Relaxed structures from a DFT study of Br on S's site in free-standing monolayer GaS

They can include metastable forms and reference structures, such as a clean host or a free molecule. Learned potentials proposed many of the starting structures, and made any amorphous part.

A slab (BrGa72S71, net moment 1 μB), relaxed in HSE06:
144
Lattice="21.5908 0 0 -10.7954 18.6982 0 0 0 21" pbc="T T F"
S 0.036 2.057 8.111
S 7.205 2.075 8.147
S 17.965 2.062 8.096
S -1.799 5.226 8.096
S 5.402 5.195 8.148
S 8.999 5.194 8.149
S 7.198 8.311 8.149
S 8.996 11.426 8.148
S 12.596 11.424 8.149
S -7.191 14.537 8.147
S 10.797 14.539 8.148
S 3.614 2.074 8.158
S 10.8 2.077 8.155
S 14.393 2.08 8.151
S 1.803 5.193 8.165
S 12.597 5.193 8.16
S 16.193 5.194 8.185
S -3.601 8.31 8.151
S -0.001 8.315 8.164
S 3.598 8.31 8.151
S 10.797 8.31 8.15
S 14.396 8.309 8.159
S -5.395 11.423 8.155
S -1.798 11.425 8.158
S 1.799 11.427 8.153
S 5.397 11.427 8.151
S -3.595 14.541 8.153
S 0.002 14.542 8.153
S 3.598 14.543 8.152
S 7.197 14.544 8.15
S -8.985 17.649 8.158
S -5.391 17.656 8.152
S -1.796 17.658 8.153
S 1.801 17.66 8.157
S 5.393 17.659 8.163
S 8.999 17.657 8.163
Ga 19.783 3.122 9.11
Ga 0.008 0.003 9.186
Ga 7.205 -0.001 9.216
Ga 10.799 0.001 9.22
Ga 14.39 0.017 9.225
Ga 17.986 0.018 9.209
Ga 1.801 3.107 9.186
Ga 5.418 3.121 9.214
Ga 9.005 3.117 9.215
Ga 12.605 3.113 9.224
Ga 16.216 3.119 9.249
Ga -0.019 6.23 9.209
Ga 3.609 6.238 9.218
Ga 7.204 6.235 9.214
Ga 10.799 6.232 9.218
Ga 14.391 6.235 9.234
Ga 18.001 6.212 9.248
Ga -5.39 9.342 9.224
Ga -1.816 9.345 9.225
Ga 5.399 9.35 9.215
Ga 8.999 9.348 9.214
Ga 12.597 9.346 9.218
Ga 1.799 9.352 9.221
Ga -7.193 12.458 9.215
Ga -3.598 12.462 9.22
Ga -0.001 12.464 9.22
Ga 3.596 12.467 9.218
Ga 7.197 12.464 9.214
Ga 10.797 12.458 9.214
Ga -5.393 15.575 9.216
Ga -1.796 15.58 9.218
Ga 1.8 15.583 9.219
Ga 5.395 15.581 9.22
Ga 8.997 15.57 9.216
Ga 12.601 15.562 9.213
Ga -7.185 18.691 9.216
Ga 19.124 3.502 11.386
Ga 1.917 3.171 11.645
Ga 10.807 18.568 11.645
Ga 7.206 -0.002 11.677
Ga 10.797 0 11.681
Ga 14.386 0.016 11.688
Ga 17.985 0.027 11.67
Ga 5.436 3.123 11.675
Ga 9.004 3.118 11.676
Ga 12.59 3.113 11.687
Ga 16.169 3.125 11.704
Ga -0.028 6.225 11.671
Ga 3.616 6.249 11.678
Ga 7.204 6.237 11.675
Ga 10.794 6.234 11.679
Ga 14.377 6.242 11.694
Ga 17.973 6.248 11.704
Ga -1.817 9.348 11.689
Ga 8.997 9.349 11.675
Ga -5.397 9.355 11.687
Ga 1.796 9.352 11.679
Ga 5.399 9.352 11.676
Ga 12.593 9.35 11.678
Ga -7.194 12.458 11.675
Ga -3.598 12.464 11.681
Ga -0.001 12.466 11.68
Ga 3.596 12.467 11.679
Ga 7.195 12.463 11.676
Ga 10.795 12.457 11.675
Ga 12.608 15.545 11.673
Ga -5.392 15.575 11.677
Ga -1.796 15.58 11.679
Ga 1.799 15.582 11.68
Ga 5.393 15.584 11.678
Ga 8.991 15.558 11.677
Ga -7.182 18.69 11.675
S 3.637 2.077 12.743
S 7.21 2.075 12.747
S 10.786 2.076 12.748
S 1.806 5.202 12.737
S 5.406 5.197 12.745
S 8.994 5.195 12.743
S 0 8.307 12.735
S 3.601 8.315 12.747
S 7.197 8.312 12.741
S 10.792 8.313 12.743
S -5.401 11.436 12.748
S -1.797 11.431 12.748
S 1.8 11.427 12.746
S 5.397 11.427 12.742
S 8.995 11.426 12.741
S 12.593 11.429 12.743
S -7.188 14.533 12.747
S -3.596 14.544 12.745
S 0.001 14.543 12.746
S 3.598 14.543 12.746
S 7.194 14.539 12.746
S 10.797 14.535 12.743
S -8.976 17.626 12.742
S 8.992 17.649 12.736
S -5.392 17.656 12.743
S -1.799 17.657 12.745
S 1.796 17.655 12.747
S 5.4 17.661 12.735
S 14.353 2.071 12.781
S 17.96 2.061 12.789
S -1.802 5.23 12.789
S 12.579 5.195 12.752
S 16.164 5.21 12.766
S -3.613 8.348 12.781
S 14.386 8.324 12.752
Br 0.072 2.036 12.904

A slab (BrGa72S71, net moment 1 μB), relaxed in HSE06:
144
Lattice="21.5908 0 0 -10.7954 18.6982 0 0 0 21" pbc="T T F"
S 17.927 2.028 7.844
S -1.789 5.275 7.843
S 14.369 2.072 7.946
S 12.586 5.195 7.95
S 16.19 5.195 7.938
S -3.606 8.335 7.945
S 14.389 8.318 7.949
S -0.053 2.108 8.009
S 7.178 2.077 7.981
S 10.78 2.076 7.961
S 1.797 5.168 8.049
S 5.39 5.195 7.987
S 8.987 5.195 7.971
S 0.007 8.322 7.975
S 3.595 8.302 7.992
S 7.192 8.311 7.98
S 10.788 8.315 7.963
S -5.404 11.442 7.961
S -1.799 11.437 7.966
S 1.802 11.427 7.98
S 5.397 11.427 7.986
S 8.993 11.431 7.98
S 12.589 11.435 7.971
S -0.002 14.544 7.974
S 3.599 14.541 7.98
S 10.79 14.55 7.988
S -7.206 14.56 7.981
S -3.606 14.552 7.977
S 7.203 14.551 7.992
S 5.392 17.648 7.976
S -5.413 17.669 7.995
S -1.81 17.662 7.977
S 1.791 17.655 7.967
S 9.018 17.675 8.049
S 3.559 2.086 8.063
S -9.023 17.69 8.064
Ga 19.632 3.209 8.92
Ga 10.791 0.002 9.033
Ga 14.384 0.004 9.027
Ga 17.971 0.022 9.032
Ga 8.989 3.116 9.034
Ga 12.585 3.117 9.019
Ga 16.196 3.105 8.99
Ga -3.587 6.235 8.989
Ga -0.029 6.24 9.031
Ga 7.195 6.234 9.045
Ga 10.795 6.234 9.026
Ga 14.392 6.234 9.007
Ga 8.995 9.35 9.039
Ga 12.594 9.349 9.025
Ga -5.403 9.357 9.019
Ga -1.808 9.355 9.027
Ga -7.2 12.472 9.034
Ga -3.602 12.468 9.033
Ga -0.002 12.467 9.04
Ga 3.596 12.467 9.049
Ga 10.794 12.466 9.046
Ga -1.801 15.583 9.04
Ga 1.797 15.583 9.04
Ga 3.602 -0.002 9.096
Ga 7.191 0.002 9.051
Ga -0.02 0.076 9.11
Ga 1.724 3.097 9.11
Ga 5.399 3.128 9.064
Ga 3.605 6.233 9.073
Ga 5.396 9.349 9.05
Ga 1.798 9.353 9.051
Ga 7.197 12.468 9.05
Ga -5.402 15.586 9.051
Ga 5.393 15.581 9.051
Ga 8.999 15.577 9.073
Ga 12.585 15.576 9.064
Ga 19.704 3.164 11.35
Ga 10.803 0.002 11.495
Ga 14.391 0.01 11.489
Ga 17.986 0.034 11.495
Ga 5.45 3.126 11.52
Ga 9.014 3.116 11.496
Ga 12.599 3.117 11.48
Ga 16.209 3.111 11.452
Ga -3.586 6.22 11.451
Ga -0.033 6.22 11.494
Ga 3.616 6.241 11.532
Ga 7.205 6.237 11.508
Ga 10.803 6.233 11.487
Ga 14.396 6.232 11.467
Ga -5.396 9.345 11.48
Ga -1.809 9.346 11.489
Ga 1.795 9.347 11.511
Ga 8.999 9.348 11.5
Ga 12.598 9.343 11.487
Ga 5.398 9.351 11.512
Ga -7.188 12.451 11.495
Ga -3.596 12.458 11.495
Ga 0 12.463 11.501
Ga 3.596 12.467 11.511
Ga 7.196 12.464 11.512
Ga 10.796 12.456 11.508
Ga 12.613 15.532 11.52
Ga -5.388 15.572 11.513
Ga -1.793 15.578 11.501
Ga 1.801 15.583 11.501
Ga 5.397 15.587 11.511
Ga 8.999 15.563 11.532
Ga -3.585 18.695 11.514
Ga 1.87 3.133 11.585
Ga 10.816 18.628 11.585
Ga -7.167 18.682 11.551
S 14.392 2.086 12.542
S 17.991 2.102 12.547
S -1.821 5.18 12.546
S 12.602 5.196 12.545
S 16.199 5.191 12.511
S -3.606 8.307 12.541
S 14.396 8.303 12.545
S 3.678 2.077 12.604
S 7.232 2.075 12.582
S 10.807 2.079 12.559
S 1.791 5.213 12.592
S 5.415 5.199 12.594
S 9.008 5.195 12.561
S -0.01 8.303 12.558
S 3.599 8.317 12.587
S 7.202 8.313 12.573
S 10.8 8.308 12.558
S -5.393 11.416 12.558
S -1.799 11.421 12.561
S 1.796 11.426 12.574
S 5.397 11.428 12.577
S 8.996 11.421 12.573
S 12.6 11.417 12.561
S -7.177 14.515 12.582
S -3.588 14.533 12.568
S 0.004 14.541 12.567
S 3.598 14.546 12.574
S 7.191 14.54 12.587
S 10.8 14.525 12.594
S -8.956 17.592 12.604
S -5.369 17.643 12.599
S -1.785 17.655 12.568
S 1.804 17.662 12.562
S 5.398 17.672 12.559
S 8.975 17.657 12.593
Br 0.304 1.903 13.157

A slab (BrGa72S71, charge -1), relaxed in r2SCAN+rVV10:
144
Lattice="21.4627 0 0 -10.7314 18.5873 0 0 0 21" pbc="T T F"
S 17.853 2.027 7.5
S 8.895 17.545 7.502
S 0.024 2.081 7.621
S 7.137 2.069 7.609
S 10.719 2.06 7.586
S 14.289 2.053 7.57
S -1.764 5.163 7.567
S 5.376 5.17 7.606
S 8.952 5.168 7.601
S 12.531 5.164 7.588
S 16.112 5.152 7.587
S -3.571 8.242 7.624
S 0.006 8.236 7.62
S 3.571 8.245 7.612
S 7.163 8.267 7.602
S 10.745 8.269 7.597
S 14.321 8.261 7.606
S -1.801 11.342 7.61
S 1.772 11.333 7.614
S -5.372 11.354 7.62
S 5.355 11.351 7.589
S 8.949 11.368 7.589
S 12.526 11.369 7.605
S -0.028 14.44 7.601
S 3.544 14.433 7.582
S 7.133 14.446 7.571
S -7.167 14.471 7.619
S -3.597 14.453 7.608
S 10.729 14.475 7.585
S 1.752 17.537 7.58
S 5.32 17.528 7.556
S -8.931 17.577 7.568
S -5.384 17.572 7.615
S -1.819 17.552 7.611
S 3.509 2.113 7.803
S 1.796 5.081 7.804
Ga 16.114 3.063 8.628
Ga 5.339 15.475 8.641
Ga 8.922 15.521 8.629
Ga 3.551 18.572 8.64
Ga 7.128 18.572 8.616
Ga 7.128 0.007 8.695
Ga 5.38 3.126 8.722
Ga 8.938 3.097 8.669
Ga 12.518 3.092 8.653
Ga 19.623 3.078 8.658
Ga -3.54 6.152 8.676
Ga -0.022 6.18 8.733
Ga 3.609 6.194 8.724
Ga 7.163 6.201 8.678
Ga 10.749 6.2 8.666
Ga 14.332 6.184 8.666
Ga -5.352 9.283 8.692
Ga -1.781 9.274 8.691
Ga 1.782 9.267 8.699
Ga 5.363 9.29 8.671
Ga 8.955 9.307 8.667
Ga 12.535 9.303 8.675
Ga -7.156 12.409 8.69
Ga -3.584 12.387 8.686
Ga -0.017 12.375 8.682
Ga 3.563 12.375 8.668
Ga 7.148 12.393 8.655
Ga 10.734 12.418 8.665
Ga -8.961 15.543 8.674
Ga -5.38 15.506 8.687
Ga -1.811 15.483 8.679
Ga 1.764 15.475 8.662
Ga -7.178 18.575 8.731
Ga -0.021 18.583 8.665
Ga 10.689 18.555 8.66
Ga 1.662 3.025 8.965
Ga 7.127 0.008 11.135
Ga 21.167 0.375 11.067
Ga 19.843 2.659 11.064
Ga 5.449 3.14 11.142
Ga 8.973 3.1 11.106
Ga 12.537 3.09 11.088
Ga 16.135 3.055 11.067
Ga -3.47 6.052 11.113
Ga 3.656 6.246 11.143
Ga 7.188 6.215 11.117
Ga 10.765 6.204 11.102
Ga 14.352 6.177 11.102
Ga -5.335 9.261 11.128
Ga -1.781 9.263 11.129
Ga 1.782 9.265 11.139
Ga 5.383 9.319 11.109
Ga 8.967 9.319 11.103
Ga 12.542 9.307 11.113
Ga -7.167 12.433 11.126
Ga -3.586 12.386 11.122
Ga -0.017 12.374 11.119
Ga 3.564 12.377 11.105
Ga 7.156 12.411 11.09
Ga 10.737 12.439 11.101
Ga -5.388 15.511 11.125
Ga -1.812 15.482 11.116
Ga 1.765 15.476 11.099
Ga 5.337 15.469 11.078
Ga 8.926 15.545 11.068
Ga -9.013 15.654 11.11
Ga 7.087 18.547 11.07
Ga -0.018 18.583 11.102
Ga 3.544 18.572 11.077
Ga 3.528 0.021 11.161
Ga -0.006 6.142 11.163
Ga 1.784 3.093 11.506
S 14.312 2.047 12.146
S -1.705 4.916 12.134
S 7.141 14.47 12.147
S -9.114 17.75 12.129
S 17.861 1.997 12.159
S 3.74 2.074 12.24
S 7.216 2.073 12.212
S 10.754 2.062 12.174
S 16.13 5.115 12.159
S 5.43 5.2 12.233
S 8.982 5.172 12.176
S 12.548 5.156 12.168
S 1.878 5.298 12.24
S -3.547 8.177 12.172
S -0.007 8.239 12.22
S 14.322 8.246 12.185
S 3.616 8.31 12.215
S 7.182 8.29 12.177
S 10.75 8.272 12.177
S -1.802 11.342 12.195
S 1.778 11.348 12.187
S -5.375 11.353 12.187
S 5.375 11.38 12.177
S 8.951 11.387 12.168
S 12.514 11.378 12.184
S -0.019 14.446 12.183
S 3.553 14.441 12.169
S -7.211 14.524 12.168
S -3.599 14.453 12.193
S 10.707 14.509 12.157
S 1.762 17.541 12.168
S 5.305 17.52 12.152
S -5.386 17.558 12.217
S -1.803 17.55 12.184
S 8.874 17.568 12.16
Br 0.599 2.41 13.5

A slab (BrGa72S71, charge -1), relaxed in r2SCAN+rVV10:
144
Lattice="21.4627 0 0 -10.7314 18.5873 0 0 0 21" pbc="T T F"
S 0.117 1.997 8.027
S 3.621 2.058 8.215
S 7.178 2.062 8.225
S 14.316 2.071 8.242
S 17.881 2.061 8.212
S -1.787 5.172 8.21
S 1.787 5.165 8.241
S 5.375 5.167 8.221
S 8.952 5.164 8.241
S -3.578 8.251 8.243
S 3.572 8.263 8.231
S 7.156 8.263 8.235
S 10.738 8.257 8.249
S 1.787 11.361 8.238
S 5.363 11.361 8.236
S 8.942 11.356 8.235
S 12.524 11.35 8.24
S -7.14 14.438 8.225
S -3.569 14.448 8.24
S 10.733 14.447 8.221
S 0.003 14.455 8.243
S 3.575 14.458 8.238
S 7.15 14.459 8.231
S -8.914 17.52 8.214
S -5.344 17.542 8.22
S -1.777 17.552 8.24
S 8.941 17.555 8.24
S 10.747 2.068 8.258
S 12.53 5.159 8.274
S 16.105 5.158 8.328
S -0.008 8.27 8.259
S 14.318 8.254 8.275
S -5.36 11.343 8.258
S -1.788 11.352 8.259
S 1.796 17.558 8.259
S 5.355 17.558 8.259
Ga 0.025 0.032 9.219
Ga 1.772 3.059 9.219
Ga 7.167 -0.002 9.303
Ga 10.741 0.003 9.323
Ga 14.311 0.041 9.335
Ga 17.88 0.04 9.311
Ga -1.656 3.024 9.283
Ga 5.394 3.101 9.292
Ga 8.959 3.097 9.314
Ga 12.561 3.082 9.34
Ga -0.038 6.182 9.311
Ga 3.579 6.193 9.298
Ga 7.16 6.195 9.305
Ga 10.742 6.189 9.327
Ga -5.331 9.266 9.34
Ga -1.823 9.271 9.335
Ga 1.778 9.294 9.315
Ga 5.361 9.292 9.305
Ga 8.948 9.291 9.311
Ga 12.531 9.287 9.327
Ga -7.145 12.378 9.314
Ga -3.575 12.382 9.324
Ga -0.002 12.389 9.319
Ga 3.571 12.396 9.311
Ga 7.153 12.396 9.305
Ga 10.735 12.387 9.305
Ga -5.358 15.479 9.303
Ga -1.783 15.486 9.314
Ga 1.79 15.493 9.319
Ga 5.361 15.499 9.315
Ga 8.946 15.488 9.298
Ga 12.531 15.463 9.292
Ga -7.135 18.576 9.278
Ga 16.175 3.102 9.412
Ga 17.921 6.125 9.413
Ga 14.317 6.191 9.367
Ga 18.735 3.642 11.33
Ga 7.156 0 11.741
Ga 17.868 0.063 11.749
Ga 1.849 3.14 11.664
Ga 5.39 3.105 11.726
Ga 8.94 3.098 11.749
Ga -0.064 6.181 11.749
Ga 3.58 6.204 11.732
Ga 7.153 6.197 11.742
Ga 1.774 9.297 11.749
Ga 5.359 9.294 11.742
Ga 8.942 9.294 11.747
Ga -7.155 12.394 11.749
Ga 3.569 12.397 11.748
Ga 7.15 12.397 11.742
Ga 10.73 12.392 11.742
Ga -5.365 15.488 11.741
Ga 5.356 15.501 11.749
Ga 8.937 15.483 11.732
Ga 12.526 15.464 11.726
Ga 10.726 18.513 11.665
Ga -7.148 18.584 11.712
Ga 10.729 0.001 11.761
Ga 14.299 0.031 11.781
Ga 12.522 3.083 11.783
Ga 16.062 3.092 11.83
Ga -3.59 6.231 11.831
Ga 10.727 6.193 11.763
Ga 14.292 6.205 11.8
Ga -5.351 9.299 11.783
Ga -1.82 9.288 11.781
Ga 12.52 9.299 11.763
Ga -3.579 12.394 11.761
Ga -0.003 12.395 11.755
Ga -1.789 15.49 11.752
Ga 1.785 15.491 11.755
S 3.592 2.07 12.774
S 7.15 2.063 12.819
S 10.703 2.063 12.836
S 1.79 5.155 12.782
S 5.364 5.163 12.812
S 8.928 5.164 12.827
S 0.003 8.268 12.821
S 3.574 8.26 12.817
S 7.149 8.263 12.816
S 10.722 8.267 12.831
S -5.377 11.385 12.836
S -1.786 11.376 12.834
S 1.79 11.363 12.827
S 5.364 11.36 12.816
S 8.938 11.363 12.817
S 12.512 11.371 12.827
S -7.154 14.462 12.82
S -3.582 14.467 12.826
S -0.004 14.459 12.829
S 3.575 14.455 12.827
S 7.153 14.46 12.817
S 10.73 14.458 12.812
S -8.939 17.539 12.775
S 1.776 17.544 12.834
S 5.362 17.549 12.821
S -5.372 17.558 12.808
S -1.799 17.554 12.825
S 8.951 17.557 12.782
S 14.226 2.039 12.933
S 17.851 2.036 12.899
S -1.781 5.21 12.9
S 12.49 5.161 12.853
S 16.05 5.19 12.888
S -3.595 8.347 12.934
S 14.296 8.288 12.853
Br 0.055 2.033 12.973

A slab (BrGa72S71, charge -1), relaxed in HSE06:
144
Lattice="21.5908 0 0 -10.7954 18.6982 0 0 0 21" pbc="T T F"
S 17.961 2.042 7.488
S 5.353 17.634 7.543
S 8.949 17.65 7.487
S 0.031 2.095 7.61
S 7.182 2.082 7.603
S 10.784 2.074 7.577
S 14.375 2.067 7.558
S -1.774 5.193 7.561
S 5.409 5.201 7.599
S 9.007 5.2 7.594
S 12.606 5.197 7.58
S 16.208 5.186 7.578
S -3.591 8.292 7.617
S 0.006 8.285 7.612
S 3.594 8.295 7.603
S 7.208 8.317 7.593
S 10.811 8.32 7.59
S 14.407 8.312 7.6
S -5.403 11.424 7.617
S -1.811 11.411 7.604
S 1.782 11.401 7.603
S 5.388 11.418 7.577
S 9.005 11.436 7.58
S 12.603 11.438 7.6
S -3.618 14.54 7.604
S -0.028 14.527 7.592
S 3.565 14.519 7.568
S 7.178 14.532 7.558
S -7.209 14.558 7.617
S 10.796 14.561 7.578
S 1.762 17.643 7.568
S -8.984 17.682 7.562
S -5.416 17.677 7.612
S -1.829 17.658 7.604
S 3.533 2.126 7.797
S 1.809 5.112 7.797
Ga 12.594 3.111 8.635
Ga 16.21 3.083 8.609
Ga 19.745 3.093 8.64
Ga 14.419 6.222 8.65
Ga 3.585 12.45 8.647
Ga 7.192 12.468 8.635
Ga 10.798 12.493 8.65
Ga 1.776 15.569 8.642
Ga 5.372 15.568 8.619
Ga 8.976 15.614 8.608
Ga -0.02 18.695 8.648
Ga 3.573 18.684 8.619
Ga 7.173 18.684 8.594
Ga 10.751 18.669 8.641
Ga 7.172 0.008 8.681
Ga 5.414 3.145 8.708
Ga 8.994 3.117 8.654
Ga -3.56 6.189 8.662
Ga -0.021 6.216 8.717
Ga 3.631 6.233 8.708
Ga 7.207 6.239 8.663
Ga 10.814 6.238 8.651
Ga -5.383 9.339 8.678
Ga -1.791 9.33 8.677
Ga 1.793 9.324 8.681
Ga 5.397 9.347 8.653
Ga 9.01 9.363 8.651
Ga 12.611 9.359 8.661
Ga -7.198 12.484 8.678
Ga -3.604 12.462 8.674
Ga -0.015 12.45 8.665
Ga -9.014 15.637 8.662
Ga -5.41 15.599 8.677
Ga -1.82 15.576 8.665
Ga -7.221 18.688 8.718
Ga 1.675 3.044 8.951
Ga 7.172 0.009 11.146
Ga 21.287 0.367 11.075
Ga 19.955 2.673 11.074
Ga 9.029 3.119 11.116
Ga 12.611 3.109 11.096
Ga 16.228 3.074 11.073
Ga -3.492 6.091 11.124
Ga 10.83 6.242 11.112
Ga 14.438 6.215 11.111
Ga 7.232 6.253 11.127
Ga -5.367 9.318 11.14
Ga -1.791 9.318 11.14
Ga 1.794 9.322 11.146
Ga 5.416 9.376 11.115
Ga 9.021 9.375 11.112
Ga 12.618 9.363 11.124
Ga -0.016 12.449 11.127
Ga -7.209 12.508 11.14
Ga -3.606 12.461 11.136
Ga 3.586 12.452 11.11
Ga 7.199 12.484 11.095
Ga 10.802 12.513 11.111
Ga -5.42 15.604 11.14
Ga -1.821 15.576 11.127
Ga 1.777 15.569 11.104
Ga 5.369 15.561 11.08
Ga 8.977 15.634 11.073
Ga -9.065 15.746 11.124
Ga -0.017 18.694 11.11
Ga 3.566 18.684 11.081
Ga 7.131 18.66 11.075
Ga 3.55 0.023 11.173
Ga 5.486 3.159 11.152
Ga -0.004 6.178 11.173
Ga 3.678 6.287 11.153
Ga 1.809 3.119 11.521
S 14.396 2.059 12.144
S -1.717 4.949 12.133
S 7.182 14.554 12.143
S 5.337 17.625 12.146
S -9.167 17.854 12.132
S 17.959 2.007 12.159
S 3.77 2.086 12.246
S 7.263 2.086 12.215
S 10.82 2.074 12.175
S 16.225 5.145 12.158
S 5.464 5.232 12.234
S 9.036 5.204 12.178
S 12.623 5.187 12.169
S 1.892 5.335 12.245
S -3.568 8.228 12.174
S -0.005 8.29 12.22
S 7.225 8.34 12.178
S 10.815 8.322 12.179
S 14.408 8.295 12.187
S 3.638 8.362 12.214
S -5.406 11.422 12.191
S -1.81 11.411 12.197
S 1.79 11.418 12.186
S 5.407 11.449 12.175
S 12.588 11.447 12.187
S 9.004 11.456 12.168
S -3.618 14.541 12.197
S -0.017 14.533 12.183
S 3.575 14.528 12.165
S -7.253 14.611 12.174
S 10.769 14.596 12.158
S 1.775 17.646 12.166
S -5.417 17.664 12.22
S -1.811 17.656 12.186
S 8.918 17.667 12.16
Br 0.629 2.433 13.513

A slab (BrGa72S71, charge -2, net moment 1 μB), relaxed in r2SCAN+rVV10:
144
Lattice="21.4627 0 0 -10.7314 18.5873 0 0 0 21" pbc="T T F"
S 0.07 1.973 8.019
S 3.62 2.043 8.234
S 17.86 2.053 8.244
S 7.158 2.062 8.288
S 10.729 2.068 8.32
S 14.295 2.064 8.279
S -1.79 5.168 8.261
S 1.775 5.17 8.259
S 5.359 5.162 8.313
S 8.935 5.16 8.312
S 12.517 5.157 8.327
S -3.583 8.252 8.289
S -0.011 8.264 8.331
S 3.566 8.251 8.299
S 7.144 8.257 8.308
S 10.726 8.255 8.308
S 14.309 8.254 8.325
S -5.367 11.344 8.312
S -1.792 11.349 8.313
S 1.78 11.353 8.302
S 5.355 11.353 8.302
S 8.933 11.353 8.293
S 12.516 11.351 8.295
S -7.146 14.439 8.279
S -3.574 14.447 8.295
S 10.726 14.448 8.274
S -0.005 14.452 8.301
S 3.566 14.452 8.294
S 7.142 14.455 8.285
S -8.923 17.525 8.281
S -5.35 17.541 8.294
S -1.788 17.551 8.303
S 1.784 17.554 8.313
S 5.344 17.552 8.307
S 8.934 17.55 8.29
S 16.095 5.158 8.368
Ga 1.752 3.043 9.244
Ga 3.584 0.009 9.345
Ga 0.014 0.051 9.29
Ga -1.656 3.002 9.308
Ga 12.524 15.471 9.349
Ga 7.156 0.013 9.372
Ga 10.729 0.002 9.381
Ga 14.303 0.038 9.382
Ga 17.876 0.038 9.357
Ga 5.333 3.1 9.393
Ga 8.927 3.087 9.383
Ga 12.548 3.077 9.391
Ga 16.159 3.094 9.445
Ga 3.544 6.143 9.401
Ga -0.026 6.159 9.371
Ga 7.141 6.187 9.387
Ga 10.728 6.183 9.386
Ga 14.309 6.186 9.414
Ga -5.335 9.263 9.39
Ga -1.826 9.265 9.391
Ga 1.786 9.279 9.384
Ga 5.338 9.279 9.377
Ga 8.933 9.288 9.374
Ga 12.521 9.287 9.38
Ga -3.577 12.382 9.377
Ga -0.007 12.384 9.378
Ga 3.563 12.389 9.372
Ga 7.143 12.395 9.364
Ga 10.725 12.392 9.36
Ga 14.31 12.383 9.367
Ga -5.364 15.48 9.363
Ga -1.791 15.487 9.373
Ga 1.783 15.49 9.375
Ga 5.354 15.496 9.367
Ga 8.938 15.493 9.352
Ga 17.918 6.116 9.456
Ga 18.756 3.621 11.373
Ga 2.255 3.358 11.577
Ga 0.002 0.027 11.739
Ga 3.575 0.014 11.786
Ga 7.152 0.016 11.812
Ga 10.725 0 11.819
Ga 14.299 0.035 11.829
Ga 17.876 0.063 11.797
Ga 5.343 3.111 11.812
Ga 8.923 3.087 11.818
Ga 12.524 3.078 11.834
Ga -0.046 6.154 11.816
Ga 3.557 6.168 11.822
Ga 7.141 6.194 11.823
Ga 10.718 6.188 11.821
Ga 14.287 6.202 11.847
Ga -5.352 9.294 11.833
Ga -1.822 9.282 11.835
Ga 1.783 9.287 11.82
Ga 5.342 9.293 11.815
Ga 8.931 9.296 11.809
Ga 12.513 9.299 11.815
Ga -3.58 12.392 11.814
Ga -0.006 12.392 11.812
Ga 3.563 12.395 11.809
Ga 7.145 12.405 11.8
Ga 10.722 12.401 11.796
Ga 14.301 12.399 11.802
Ga -5.367 15.488 11.798
Ga -1.794 15.49 11.809
Ga 1.782 15.491 11.81
Ga 5.353 15.503 11.801
Ga 8.938 15.505 11.784
Ga 12.517 15.481 11.78
Ga 16.082 3.104 11.86
Ga 17.871 6.21 11.871
S -8.95 17.542 12.822
S 8.953 17.57 12.825
S 3.618 2.024 12.923
S 17.846 2.033 12.946
S 7.165 2.057 12.91
S 10.71 2.062 12.89
S -1.791 5.202 12.947
S 1.767 5.192 12.923
S 5.369 5.171 12.905
S 8.93 5.161 12.892
S 12.488 5.159 12.903
S 16.042 5.191 12.936
S -0.007 8.265 12.87
S 3.575 8.283 12.908
S 7.146 8.272 12.885
S 10.718 8.267 12.886
S 14.29 8.288 12.9
S -5.383 11.382 12.884
S -1.791 11.373 12.889
S 1.782 11.366 12.888
S 5.363 11.371 12.877
S 8.934 11.368 12.874
S 12.505 11.373 12.878
S -7.162 14.462 12.873
S -3.583 14.461 12.883
S -0.007 14.459 12.884
S 3.571 14.458 12.883
S 7.153 14.469 12.868
S 10.724 14.463 12.865
S -5.369 17.546 12.863
S -1.798 17.549 12.885
S 1.778 17.546 12.885
S 5.359 17.552 12.866
S 14.236 2.043 12.975
Br 0.082 2.067 12.98
S -3.601 8.338 12.981
